Relaxed structures from a DFT study of IrCp adsorbed on Si-terminated IrSi(011) (axes b < a < c)

They can include metastable forms and reference structures, such as a clean host or a free molecule. Learned potentials proposed many of the starting structures, and made any amorphous part.

A slab (C5H5Ir49Si48), relaxed in rev-vdW-DF2 with the first 48 atoms held:
107
Lattice="13.176 0 0 -5.5698 11.9409 0 0 0 25" pbc="T T F"
Si 6.923 2.416 6
Si -0.296 2.818 6
Si 2.237 5.401 6
Si 8.194 5.803 6
Si -2.449 8.386 6
Si 3.507 8.788 6
Si 6.04 11.371 6
Si -1.179 11.774 6
Ir 0.398 0.6 6.788
Ir 4.62 2.107 6.788
Ir 8.888 3.585 6.788
Ir -0.066 5.092 6.788
Ir 4.201 6.571 6.788
Ir 8.423 8.078 6.788
Ir -0.485 9.556 6.788
Ir 3.737 11.063 6.788
Ir 6.696 0.194 7.05
Ir 10.963 1.672 7.05
Ir 2.009 3.179 7.05
Ir 6.277 4.657 7.05
Ir -2.677 6.164 7.05
Ir 1.59 7.643 7.05
Ir 5.812 9.15 7.05
Ir -3.096 10.628 7.05
Si 2.703 0.961 7.837
Si 8.66 1.364 7.837
Si 11.193 3.947 7.837
Si 3.973 4.349 7.837
Si 6.506 6.932 7.837
Si -0.713 7.334 7.837
Si 1.82 9.917 7.837
Si 7.777 10.319 7.837
Si 12.434 0.724 8.916
Si 5.215 1.126 8.916
Si 7.747 3.709 8.916
Si 0.528 4.111 8.916
Si 3.061 6.694 8.916
Si 9.018 7.096 8.916
Si -1.625 9.68 8.916
Si 4.331 10.082 8.916
Ir 10.131 0.415 9.704
Ir 1.222 1.894 9.704
Ir 5.444 3.401 9.704
Ir 9.712 4.879 9.704
Ir 0.758 6.386 9.704
Ir 5.025 7.864 9.704
Ir -3.929 9.371 9.704
Ir 0.339 10.849 9.704
Ir 7.52 1.502 9.908
Ir -1.381 2.971 9.913
Ir 2.834 4.498 9.899
Ir 7.111 5.958 9.912
Ir -1.852 7.471 9.912
Ir 2.426 8.94 9.91
Ir 6.642 10.458 9.917
Ir -2.253 11.931 9.924
Si 3.526 2.282 10.669
Si 9.496 2.65 10.733
Si -1.179 5.252 10.728
Si 4.832 5.624 10.723
Si 7.309 8.238 10.742
Si 0.135 8.608 10.734
Si 2.632 11.221 10.723
Si -4.56 11.603 10.739
Si 1.42 5.442 11.85
Si 0.085 2.079 11.896
Si 6.075 2.465 11.897
Si 8.563 5.091 11.879
Si 3.896 8.089 11.879
Si -3.259 8.418 11.883
Si -0.809 11.017 11.862
Si 5.231 11.415 11.881
Ir 2.139 3.21 12.427
Ir 6.812 0.244 12.536
Ir -3.126 10.748 12.55
Ir 10.947 1.817 12.573
Ir 6.255 4.79 12.594
Ir -2.551 6.21 12.576
Ir 1.59 7.779 12.581
Ir 5.943 9.204 12.594
Ir 4.124 1.25 12.696
Ir 3.651 5.819 12.74
Ir 8.334 2.842 12.786
Ir -0.516 4.288 12.776
Ir 7.973 7.276 12.793
Ir -1.017 8.8 12.789
Ir 3.287 10.272 12.785
Ir 7.462 11.797 12.793
Si 9.062 0.61 13.401
Si 10.318 4.002 13.407
Si -0.288 6.563 13.411
Si 5.625 6.978 13.408
Si 8.198 9.553 13.424
Si 0.956 9.974 13.407
Si 1.823 0.979 13.538
Si 4.371 3.597 13.49
Ir 2.967 2.422 14.967
H 1.765 4.618 16.542
H 0.623 2.165 16.734
C 2.294 3.678 16.676
C 1.689 2.375 16.771
C 3.713 3.518 16.804
H 4.449 4.318 16.778
C 2.745 1.408 16.926
C 3.996 2.116 16.925
H 2.623 0.333 17.03
H 4.982 1.669 17.017

A slab (C5H5Ir49Si48), relaxed in rev-vdW-DF2 with the first 48 atoms held:
107
Lattice="13.176 0 0 -5.5698 11.9409 0 0 0 25" pbc="T T F"
Si 6.923 2.416 6
Si -0.296 2.818 6
Si 2.237 5.401 6
Si 8.194 5.803 6
Si -2.449 8.386 6
Si 3.507 8.788 6
Si 6.04 11.371 6
Si -1.179 11.774 6
Ir 0.398 0.6 6.788
Ir 4.62 2.107 6.788
Ir 8.888 3.585 6.788
Ir -0.066 5.092 6.788
Ir 4.201 6.571 6.788
Ir 8.423 8.078 6.788
Ir -0.485 9.556 6.788
Ir 3.737 11.063 6.788
Ir 6.696 0.194 7.05
Ir 10.963 1.672 7.05
Ir 2.009 3.179 7.05
Ir 6.277 4.657 7.05
Ir -2.677 6.164 7.05
Ir 1.59 7.643 7.05
Ir 5.812 9.15 7.05
Ir -3.096 10.628 7.05
Si 2.703 0.961 7.837
Si 8.66 1.364 7.837
Si 11.193 3.947 7.837
Si 3.973 4.349 7.837
Si 6.506 6.932 7.837
Si -0.713 7.334 7.837
Si 1.82 9.917 7.837
Si 7.777 10.319 7.837
Si 12.434 0.724 8.916
Si 5.215 1.126 8.916
Si 7.747 3.709 8.916
Si 0.528 4.111 8.916
Si 3.061 6.694 8.916
Si 9.018 7.096 8.916
Si -1.625 9.68 8.916
Si 4.331 10.082 8.916
Ir 10.131 0.415 9.704
Ir 1.222 1.894 9.704
Ir 5.444 3.401 9.704
Ir 9.712 4.879 9.704
Ir 0.758 6.386 9.704
Ir 5.025 7.864 9.704
Ir -3.929 9.371 9.704
Ir 0.339 10.849 9.704
Ir 7.52 1.513 9.899
Ir -1.379 2.972 9.912
Ir 2.835 4.485 9.912
Ir 7.112 5.955 9.91
Ir -1.847 7.473 9.917
Ir 2.434 8.947 9.924
Ir 6.637 10.458 9.907
Ir -2.264 11.927 9.913
Si 3.507 2.268 10.729
Si 9.518 2.638 10.723
Si -1.181 5.253 10.742
Si 4.821 5.622 10.734
Si 7.318 8.236 10.722
Si 0.127 8.617 10.738
Si 2.643 11.239 10.669
Si -4.564 11.605 10.733
Si 6.106 2.457 11.849
Si 0.074 2.107 11.879
Si 8.582 5.104 11.879
Si 1.428 5.433 11.884
Si 3.877 8.03 11.862
Si -3.258 8.431 11.882
Si -0.8 11.038 11.894
Si 5.189 11.424 11.899
Ir 6.827 0.225 12.429
Ir 5.928 9.2 12.534
Ir 10.942 1.807 12.594
Ir 2.135 3.226 12.577
Ir 6.277 4.794 12.581
Ir -2.548 6.219 12.595
Ir 1.56 7.763 12.552
Ir -3.113 10.773 12.574
Ir 8.337 2.834 12.74
Ir 3.243 10.205 12.695
Ir 4.171 1.304 12.777
Ir -0.517 4.291 12.793
Ir 3.669 5.815 12.79
Ir 7.973 7.287 12.785
Ir -1.027 8.815 12.793
Ir 7.449 11.799 12.786
Si 1.827 1.018 13.408
Si 4.399 3.578 13.411
Si 10.311 3.993 13.41
Si -0.292 6.569 13.423
Si 5.642 6.99 13.407
Si 8.178 9.567 13.4
Si 9.062 0.615 13.504
Si 0.943 9.939 13.522
Ir 2.102 11.379 14.968
H 5.43 0.481 16.577
C 6.411 0.028 16.694
H 7.79 1.812 16.712
C 7.665 0.734 16.762
H 0.373 9.771 16.833
C 1.114 10.566 16.834
C 2.534 10.395 16.93
C 3.143 11.697 16.906
H 3.059 9.448 17.02
H 4.207 11.903 16.985

A slab (C5H5Ir49Si48), relaxed in rev-vdW-DF2 with the first 48 atoms held:
107
Lattice="13.176 0 0 -5.5698 11.9409 0 0 0 25" pbc="T T F"
Si 6.923 2.416 6
Si -0.296 2.818 6
Si 2.237 5.401 6
Si 8.194 5.803 6
Si -2.449 8.386 6
Si 3.507 8.788 6
Si 6.04 11.371 6
Si -1.179 11.774 6
Ir 0.398 0.6 6.788
Ir 4.62 2.107 6.788
Ir 8.888 3.585 6.788
Ir -0.066 5.092 6.788
Ir 4.201 6.571 6.788
Ir 8.423 8.078 6.788
Ir -0.485 9.556 6.788
Ir 3.737 11.063 6.788
Ir 6.696 0.194 7.05
Ir 10.963 1.672 7.05
Ir 2.009 3.179 7.05
Ir 6.277 4.657 7.05
Ir -2.677 6.164 7.05
Ir 1.59 7.643 7.05
Ir 5.812 9.15 7.05
Ir -3.096 10.628 7.05
Si 2.703 0.961 7.837
Si 8.66 1.364 7.837
Si 11.193 3.947 7.837
Si 3.973 4.349 7.837
Si 6.506 6.932 7.837
Si -0.713 7.334 7.837
Si 1.82 9.917 7.837
Si 7.777 10.319 7.837
Si 12.434 0.724 8.916
Si 5.215 1.126 8.916
Si 7.747 3.709 8.916
Si 0.528 4.111 8.916
Si 3.061 6.694 8.916
Si 9.018 7.096 8.916
Si -1.625 9.68 8.916
Si 4.331 10.082 8.916
Ir 10.131 0.415 9.704
Ir 1.222 1.894 9.704
Ir 5.444 3.401 9.704
Ir 9.712 4.879 9.704
Ir 0.758 6.386 9.704
Ir 5.025 7.864 9.704
Ir -3.929 9.371 9.704
Ir 0.339 10.849 9.704
Ir 7.52 1.513 9.899
Ir -1.379 2.972 9.912
Ir 2.835 4.485 9.912
Ir 7.112 5.955 9.91
Ir -1.848 7.473 9.917
Ir 2.434 8.947 9.925
Ir 6.637 10.458 9.907
Ir -2.264 11.927 9.913
Si 3.507 2.267 10.729
Si 9.519 2.638 10.723
Si -1.181 5.253 10.742
Si 4.821 5.622 10.734
Si 7.318 8.236 10.722
Si 0.126 8.617 10.738
Si 2.643 11.239 10.669
Si -4.564 11.605 10.733
Si 6.105 2.456 11.85
Si 0.074 2.106 11.879
Si 8.582 5.102 11.878
Si 1.427 5.432 11.884
Si 3.877 8.029 11.862
Si -3.259 8.43 11.882
Si -0.801 11.038 11.894
Si 5.188 11.423 11.899
Ir 6.827 0.225 12.429
Ir 5.928 9.199 12.533
Ir 10.942 1.806 12.595
Ir 2.135 3.225 12.577
Ir 6.276 4.793 12.58
Ir -2.548 6.218 12.594
Ir 1.559 7.762 12.551
Ir -3.114 10.773 12.574
Ir 8.336 2.833 12.739
Ir 3.242 10.203 12.693
Ir 4.17 1.304 12.778
Ir -0.518 4.29 12.793
Ir 3.669 5.814 12.79
Ir 7.973 7.287 12.784
Ir -1.028 8.814 12.793
Ir 7.449 11.798 12.785
Si 1.826 1.017 13.408
Si 4.398 3.578 13.411
Si 10.31 3.992 13.409
Si -0.293 6.567 13.423
Si 5.642 6.989 13.407
Si 8.177 9.566 13.399
Si 9.062 0.614 13.505
Si 0.942 9.939 13.521
Ir 2.102 11.376 14.967
H 5.591 0.771 16.587
C 6.494 0.177 16.701
C 7.834 0.688 16.795
H 8.116 1.737 16.77
H 0.135 10.012 16.784
C 0.986 10.688 16.807
C 2.366 10.308 16.906
C 3.159 11.508 16.911
H 2.746 9.292 16.979
H 4.241 11.555 17

A slab (C5H5Ir49Si48), relaxed in rev-vdW-DF2 with the first 48 atoms held:
107
Lattice="13.176 0 0 -5.5698 11.9409 0 0 0 25" pbc="T T F"
Si 6.923 2.416 6
Si -0.296 2.818 6
Si 2.237 5.401 6
Si 8.194 5.803 6
Si -2.449 8.386 6
Si 3.507 8.788 6
Si 6.04 11.371 6
Si -1.179 11.774 6
Ir 0.398 0.6 6.788
Ir 4.62 2.107 6.788
Ir 8.888 3.585 6.788
Ir -0.066 5.092 6.788
Ir 4.201 6.571 6.788
Ir 8.423 8.078 6.788
Ir -0.485 9.556 6.788
Ir 3.737 11.063 6.788
Ir 6.696 0.194 7.05
Ir 10.963 1.672 7.05
Ir 2.009 3.179 7.05
Ir 6.277 4.657 7.05
Ir -2.677 6.164 7.05
Ir 1.59 7.643 7.05
Ir 5.812 9.15 7.05
Ir -3.096 10.628 7.05
Si 2.703 0.961 7.837
Si 8.66 1.364 7.837
Si 11.193 3.947 7.837
Si 3.973 4.349 7.837
Si 6.506 6.932 7.837
Si -0.713 7.334 7.837
Si 1.82 9.917 7.837
Si 7.777 10.319 7.837
Si 12.434 0.724 8.916
Si 5.215 1.126 8.916
Si 7.747 3.709 8.916
Si 0.528 4.111 8.916
Si 3.061 6.694 8.916
Si 9.018 7.096 8.916
Si -1.625 9.68 8.916
Si 4.331 10.082 8.916
Ir 10.131 0.415 9.704
Ir 1.222 1.894 9.704
Ir 5.444 3.401 9.704
Ir 9.712 4.879 9.704
Ir 0.758 6.386 9.704
Ir 5.025 7.864 9.704
Ir -3.929 9.371 9.704
Ir 0.339 10.849 9.704
Ir 7.529 1.501 9.914
Ir -1.376 2.979 9.919
Ir 2.865 4.525 9.949
Ir 7.119 5.97 9.914
Ir -1.843 7.48 9.918
Ir 2.413 8.929 9.924
Ir -2.258 11.934 9.918
Ir 6.656 10.473 9.95
Si 3.516 2.281 10.743
Si 9.504 2.654 10.748
Si -1.177 5.267 10.747
Si 4.848 5.643 10.756
Si 7.323 8.252 10.753
Si 0.141 8.609 10.779
Si 2.641 11.21 10.777
Si -4.534 11.612 10.755
Si 3.871 8.153 11.809
Si 0.115 2.17 11.882
Si 6.139 2.511 11.878
Si 8.61 5.145 11.88
Si 1.416 5.543 11.874
Si -3.207 8.511 11.885
Si -0.772 11.126 11.874
Si 5.245 11.483 11.881
Ir 6.871 0.312 12.593
Ir 10.987 1.873 12.602
Ir 2.165 3.304 12.586
Ir 6.286 4.846 12.605
Ir -2.516 6.291 12.601
Ir 5.913 9.251 12.598
Ir -3.071 10.829 12.625
Ir 4.203 1.368 12.806
Ir 8.377 2.906 12.808
Ir -0.484 4.361 12.812
Ir 3.626 5.89 12.792
Ir 8.026 7.34 12.809
Ir 1.641 7.836 12.798
Ir -0.975 8.881 12.839
Ir 7.491 11.856 12.794
Ir 3.324 10.339 12.943
Si 1.86 1.09 13.412
Si 4.41 3.652 13.434
Si 10.356 4.072 13.419
Si 8.203 9.622 13.421
Si 0.961 10.085 13.429
Si 9.111 0.692 13.456
Si -0.282 6.631 13.483
Si 5.79 6.969 13.451
Ir 3.987 8.095 14.464
H 1.511 8.297 16.149
C 2.593 8.263 16.23
C 3.483 9.394 16.223
H 3.194 10.438 16.152
C 3.385 7.073 16.349
C 4.826 8.902 16.344
H 3.005 6.054 16.369
C 4.763 7.466 16.441
H 5.728 9.508 16.369
H 5.611 6.796 16.573
